Relaxed surfaces of GaN2Th2 (P4/nmm)

Miller indices refer to the conventional cell with roughly a = 3.6 Å, c = 12.8 Å. A slab's termination, or an adsorbate's site, needn't be the most stable one. Unless it was free, the lattice is the bulk crystal's, which may come from another functional.

A (001) slab (2 Ga, 4 N and 4 Th atoms), relaxed in LDA:
10
Lattice="3.6312 0 0 0 3.6312 0 0 0 27.1718" pbc="T T F"
Ga 0.908 0.908 7.809
Th 2.723 2.723 9.754
N 0.908 0.908 9.934
N 2.723 2.723 12.219
Th 0.908 0.908 12.33
Th 2.723 2.723 14.842
N 0.908 0.908 14.952
N 2.723 2.723 17.238
Th 0.908 0.908 17.417
Ga 2.723 2.723 19.363

A (110) slab (8 Ga, 16 N and 16 Th atoms), relaxed in LDA:
40
Lattice="5.1353 0 0 0 12.4846 0 0 0 23.323" pbc="T T F"
Ga 0 5.714 7.747
Ga 2.568 6.771 7.747
Th 0 1.22 7.933
N 2.568 1.286 7.881
N 0 3.718 7.92
Th 2.568 3.675 7.866
Th 0 8.809 7.866
N 2.568 8.767 7.92
N 0 11.198 7.881
Th 2.568 11.265 7.933
N 0 1.273 10.317
N 2.568 3.806 10.252
Ga 2.568 5.784 10.317
Ga 0 6.701 10.317
N 0 8.679 10.252
N 2.568 11.211 10.317
Th 2.568 1.253 10.434
Th 0 3.749 10.426
Th 2.568 8.736 10.426
Th 0 11.232 10.434
Th 0 1.253 12.889
Th 2.568 3.749 12.897
Th 0 8.736 12.897
Th 2.568 11.232 12.889
N 2.568 1.273 13.006
Ga 0 5.784 13.006
Ga 2.568 6.701 13.006
N 0 11.211 13.006
N 0 3.806 13.071
N 2.568 8.679 13.071
Th 2.568 1.22 15.39
N 0 1.286 15.442
N 2.568 3.718 15.403
N 0 8.767 15.403
N 2.568 11.198 15.442
Th 0 11.265 15.39
Th 0 3.675 15.457
Th 2.568 8.809 15.457
Ga 2.568 5.714 15.576
Ga 0 6.771 15.576

A (102) slab (8 Ga, 16 N and 16 Th atoms), relaxed in LDA:
40
Lattice="3.6312 0 0 0 14.4433 0 0 0 30.4241" pbc="T T F"
N 2.723 6.215 8.559
Th 2.723 8.329 9.199
Th 0.908 5.156 9.384
Ga 2.723 2.479 9.981
N 0.908 7.391 10.576
N 2.723 10.28 10.586
Ga 0.908 0.661 10.903
N 2.723 4.343 11.105
Th 2.723 12.428 11.384
Th 0.908 9.518 12.012
Th 2.723 6.506 12.303
Th 0.908 3.426 12.582
Ga 2.723 0.778 12.919
N 0.908 11.817 13.008
N 2.723 8.713 13.596
N 0.908 5.575 13.8
Ga 0.908 13.529 13.985
N 2.723 2.398 14.128
Th 2.723 10.917 14.721
Th 0.908 7.778 15.074
Th 2.723 4.675 15.35
Th 0.908 1.536 15.703
N 0.908 10.056 16.297
Ga 2.723 13.368 16.439
N 2.723 6.878 16.624
N 0.908 3.741 16.828
N 2.723 0.637 17.416
Ga 0.908 11.676 17.505
Th 2.723 9.027 17.842
Th 0.908 5.948 18.122
Th 2.723 2.935 18.412
Th 0.908 0.025 19.04
N 0.908 8.111 19.319
Ga 2.723 11.793 19.521
N 0.908 2.174 19.838
N 2.723 5.063 19.848
Ga 0.908 9.975 20.443
Th 2.723 7.298 21.04
Th 0.908 4.125 21.225
N 0.908 6.239 21.865

A (112) slab (10 Ga, 20 N and 20 Th atoms), relaxed in LDA:
50
Lattice="5.1353 0 0 0 13.4995 0 0 0 28.0072" pbc="T T F"
Th 2.568 6.671 7.938
N 0 6.885 8.097
N 2.568 8.748 8.812
Th 0 9.025 8.91
Ga 0 2.648 9.093
Ga 2.568 3.731 9.179
N 0 11.307 9.826
Th 2.568 11.227 9.94
Th 0 5.638 10.114
N 2.568 5.791 10.069
Th 0 13.449 10.762
N 2.568 13.451 10.833
N 0 7.941 11.063
Ga 2.568 1.883 11.215
Th 2.568 8.006 11.223
Ga 0 2.82 11.728
Th 0 10.269 12.208
N 2.568 10.313 12.188
Th 2.568 4.682 12.443
N 0 4.673 12.473
Th 2.568 12.539 13.188
N 0 12.612 13.17
N 2.568 6.924 13.473
Th 0 6.99 13.495
Ga 0 0.909 13.954
Ga 2.568 1.846 14.053
N 0 9.33 14.535
Th 2.568 9.264 14.512
N 2.568 3.643 14.837
Th 0 3.716 14.819
N 2.568 11.582 15.534
Th 0 11.573 15.565
N 0 5.942 15.819
Th 2.568 5.986 15.799
Ga 2.568 13.435 16.279
Ga 0 0.872 16.792
Th 0 8.249 16.785
N 2.568 8.314 16.944
N 0 2.804 17.175
Th 2.568 2.806 17.245
N 0 10.464 17.938
Th 2.568 10.617 17.894
Th 0 5.028 18.067
N 2.568 4.948 18.181
Ga 0 12.524 18.828
Ga 2.568 0.107 18.914
Th 2.568 7.23 19.097
N 0 7.507 19.195
N 2.568 9.37 19.91
Th 0 9.584 20.069
